Relaxed surfaces of In2CdTiO6 (R3)

Miller indices refer to the conventional cell with roughly a = 5.4 Å, c = 14.7 Å. A slab's termination, or an adsorbate's site, needn't be the most stable one. Unless it was free, the lattice is the bulk crystal's, which may come from another functional.

A (10-14) slab (4 Cd, 8 In, 24 O and 4 Ti atoms), relaxed in r2SCAN with the first 17 atoms held:
40
Lattice="5.4099 0 0 0 7.8742 0 0 0 25.8796" pbc="T T F"
O 1.056 3.204 10.803
In 0 1.241 11.278
Cd 0 5.105 11.373
Ti 2.705 2.889 11.696
In 2.705 6.86 11.652
O 1.978 0.945 11.931
O 3.275 4.686 11.941
O 4.28 2.111 12.825
O 1.079 6.137 13.055
O 1.857 3.11 13.592
O 3.761 6.921 13.656
In 2.705 4.958 14.13
Cd 2.705 0.948 14.225
In 0 2.703 14.504
Ti 0 6.606 14.548
O 0.57 0.529 14.793
O 4.683 4.662 14.783
O 0.984 6.537 7.45
O 1.964 3.471 7.941
O 3.678 7.407 8.09
In 2.596 5.485 8.317
Cd 2.653 1.37 8.471
Ti 5.365 7.032 8.77
In 0.119 3.213 8.859
O 0.497 1.077 9.039
O 4.566 5.035 8.983
O 1.531 6.228 10.033
O 3.767 2.429 10.226
O 4.584 7.246 10.846
O 1.543 5.776 15.7
O 3.786 2.047 15.85
O 1.034 2.748 16.682
O 4.677 6.804 16.659
Cd 5.327 4.577 17.008
In 0.054 0.862 17.083
In 2.73 6.43 17.259
Ti 2.913 2.46 17.408
O 1.999 0.422 17.682
O 3.193 4.379 17.711
O 4.178 1.81 18.46

A (0001) slab (3 Cd, 6 In, 18 O and 3 Ti atoms), relaxed in r2SCAN with the first 10 atoms held:
30
Lattice="5.4099 0 0 -2.705 4.6851 0 0 0 28.2341" pbc="T T F"
In 0 3.123 12.144
O -0.727 1.399 13.115
O 1.857 3.356 13.115
O -1.13 4.615 13.115
In 2.705 1.562 13.813
Ti 0 0 14.485
O 3.761 0.294 15.385
O 1.079 1.281 15.385
O 3.275 3.11 15.385
Cd 0 3.123 16.09
In 0 0 7.902
O 1.965 0.187 8.17
O 4.265 1.608 8.17
O 1.885 2.889 8.17
In 0 3.123 9.039
Ti 2.705 1.562 9.577
O 3.327 0.01 10.478
O 1.05 1.799 10.478
O 3.738 2.876 10.478
Cd 0 0 11.426
In 2.705 1.562 17.032
O -0.81 1.745 17.863
O 1.599 3.111 17.863
O -0.789 4.515 17.863
In 0 0 18.842
Ti 0 3.123 19.284
O 0.635 1.616 20.144
O -1.622 3.327 20.144
O 0.988 4.427 20.144
Cd 2.705 1.562 20.495

A (01-12) slab (3 Cd, 6 In, 18 O and 3 Ti atoms), relaxed in r2SCAN with the first 10 atoms held:
30
Lattice="5.4099 0 0 0 5.7216 0 0 0 25.0319" pbc="T T F"
O 3.275 1.312 11.275
O 4.683 4.198 11.47
Cd 0 1.911 11.65
In 2.705 4.872 11.715
O 1.575 3.397 12.701
O 1.079 0.314 12.808
In 2.705 1.768 13.421
Ti 0 4.582 13.39
O 3.761 5.496 13.635
O 4.562 2.709 13.756
O 0.538 3.765 7.415
O 1.935 0.973 7.648
Cd 2.557 4.534 7.74
In 0.043 1.811 7.869
O 4.273 0.274 8.655
O 3.707 2.922 8.838
Ti 2.63 1.43 9.381
In 5.369 4.365 9.432
O 1.043 2.362 9.796
O 1.819 5.282 9.895
O 0.619 4.48 15.228
O 1.919 1.673 15.396
Cd 2.78 4.949 15.567
In 5.301 2.34 15.688
O 4.247 0.812 16.734
O 3.855 3.489 16.866
Ti 2.478 1.899 17.163
In 0.087 4.916 17.291
O 1.163 3.077 17.585
O 1.749 0.359 17.78

A (10-17) slab (6 Cd, 12 In, 36 O and 6 Ti atoms), relaxed in r2SCAN with the first 24 atoms held:
60
Lattice="5.4099 0 0 -2.705 11.9368 0 0 0 26.7285" pbc="T T F"
O 1.978 0.687 11.262
O 3.761 6.902 11.51
In 0 10.655 11.46
Cd 2.705 8.884 11.608
O 4.28 2.033 11.852
O 0.57 8.613 12.26
O 1.857 3.186 12.358
In 2.705 5.109 12.439
Ti 0 6.809 12.452
O -1.626 10.288 12.995
O -0.727 4.978 13.144
In 0 3.009 13.341
O 1.056 11.192 13.391
Cd 2.705 1.238 13.49
O 1.575 6.323 13.734
O 0.57 0.967 14.142
O -0.848 7.477 14.24
In 0 9.4 14.321
Ti 2.705 11.1 14.333
O 3.784 2.642 14.876
O 1.978 9.269 15.025
In 2.705 7.299 15.223
O 1.056 3.546 15.273
Cd 0 5.529 15.371
O -1.623 9.108 7.471
O 1.11 10.097 7.816
Cd 0.077 11.872 8.245
O -2.026 11.796 8.513
O -0.64 6.364 8.649
In 0.005 8.402 8.562
Ti 2.801 10.006 8.609
O 3.658 1.654 9.228
O 1.926 8.135 9.401
In 2.93 6.393 9.592
O 1.048 2.714 9.714
Cd 0.025 4.553 9.686
O -1.1 9.528 10.067
In -0.006 0.866 10.299
O 3.254 4.391 10.319
Ti 2.68 2.483 10.52
O 1.862 10.838 10.553
O 1.058 5.974 11.192
O -1.171 10.584 15.65
In 0.037 1.755 16.136
Ti 2.73 3.419 16.24
O 3.328 5.214 16.163
O 1.941 11.76 16.351
O 1.019 7.013 16.715
O 1.955 1.58 16.977
In -0.012 11.608 16.991
Cd 2.569 9.754 17.197
O -1.736 7.919 17.269
O 4.298 2.861 17.525
O 0.41 9.766 17.964
O 1.885 4.284 18.121
Ti 0.126 7.867 18.101
In 2.643 6.252 18.191
In -0.091 4.323 18.414
O -0.832 6.101 18.942
O 1.39 7.515 19.293

A (01-15) slab (5 Cd, 10 In, 30 O and 5 Ti atoms), relaxed in r2SCAN with the first 18 atoms held:
50
Lattice="5.4099 0 0 2.705 9.1626 0 0 0 26.5672" pbc="T T F"
In 5.41 3.421 11.335
In 2.705 9.048 11.546
O 4.28 1.665 11.593
O 5.98 5.563 11.864
O 1.857 0.592 12.252
Cd 2.705 5.943 12.458
Ti 2.705 2.441 12.724
O 3.784 4.004 12.821
O 1.056 3.162 13.337
O 7.388 8.087 13.276
In 5.41 8.591 13.786
In 5.41 5.056 13.997
O 4.28 6.835 14.045
O 3.275 1.57 14.315
O 1.857 5.762 14.704
Cd 5.41 1.95 14.909
Ti 2.705 7.611 15.175
O 1.079 0.011 15.272
O 7.923 9.012 7.151
O 1.002 2.948 7.698
Cd 5.47 4.885 7.691
Ti 5.386 1.384 8.05
O 4.702 6.771 8.382
O 3.729 2.009 8.473
In 2.758 7.529 8.634
O 1.837 5.634 8.78
In 2.692 3.76 9.056
O 0.638 0.504 9.544
O 4.576 4.554 9.788
Cd 2.763 0.736 10.067
O 6.588 7.946 10.195
Ti 5.333 6.475 10.25
O 1.966 2.925 10.802
O 3.82 7.205 10.899
O 4.676 4.055 15.707
O 6.486 8.322 15.785
In 2.727 4.567 16.224
In 2.689 1.076 16.486
O 1.57 2.865 16.535
O 3.339 6.742 16.72
O 4.567 1.707 17.13
Cd 5.486 7.181 17.438
Ti 5.41 3.531 17.766
O 6.494 5.249 17.793
O 4.747 9.121 18.118
O 3.838 4.493 18.306
In 5.543 0.535 18.609
In 2.754 6.157 18.737
O 5.832 2.555 19.164
O 7.413 7.923 19.26

A (2-1-16) slab (6 Cd, 12 In, 36 O and 6 Ti atoms), relaxed in r2SCAN with the first 20 atoms held:
60
Lattice="7.8742 0 0 -3.7168 8.6016 0 0 0 24.5573" pbc="T T F"
O 3.204 4.801 10.938
Ti 2.889 2.95 11.233
In -1.014 2.964 11.191
O 4.686 2.331 11.275
O 2.42 7.531 11.26
O -0.607 6.619 11.509
O 0.945 3.558 11.696
In 1.241 5.64 11.736
O 2.111 1.089 11.776
Cd 5.105 5.609 11.825
O 6.921 1.303 12.732
In -1.014 8.068 12.985
Ti 2.889 8.053 13.027
O -1.737 4.033 13.054
O -3.188 7.434 13.069
O 3.11 3.121 13.303
O 4.662 0.06 13.49
In 4.958 2.142 13.53
Cd 0.948 2.111 13.619
O 2.111 6.193 13.57
O -0.594 3.097 7.447
O 1.069 0.892 7.555
O 4.994 1.958 7.705
O -1.362 5.888 7.709
In 3.094 1.299 7.817
Ti 7.159 1.258 7.899
O 3.415 4.746 7.893
In 5.408 4.069 7.974
Cd 1.25 3.995 8.207
O 2.668 8.202 8.186
In 3.127 6.381 9.19
O -0.528 8.301 9.169
Ti -0.894 6.324 9.324
O 0.988 5.818 9.429
O 2.343 2.411 9.491
O -0.559 1.483 9.769
O -1.626 4.518 9.934
O -2.829 6.985 9.877
In 1.256 0.404 10.035
Cd 5.077 0.4 10.088
O -0.937 6.415 14.597
In 2.698 4.626 14.731
O 2.085 0.624 14.83
O 0.521 3.878 14.815
Ti -1.244 4.551 14.86
O 3.164 8.15 15.168
O 5.731 2.695 15.342
O 4.651 5.193 15.28
In -2.826 7.253 15.42
Cd 0.982 7.12 15.586
In 6.427 1.098 16.46
Ti 2.556 0.857 16.624
O 1.969 5.399 16.577
O 4.421 0.437 16.735
O -1.156 4.508 16.874
In 0.814 3.729 17.034
O 2.81 2.741 17.094
Cd 4.649 3.833 17.091
O 0.368 1.708 17.152
O -1.909 7.948 17.179
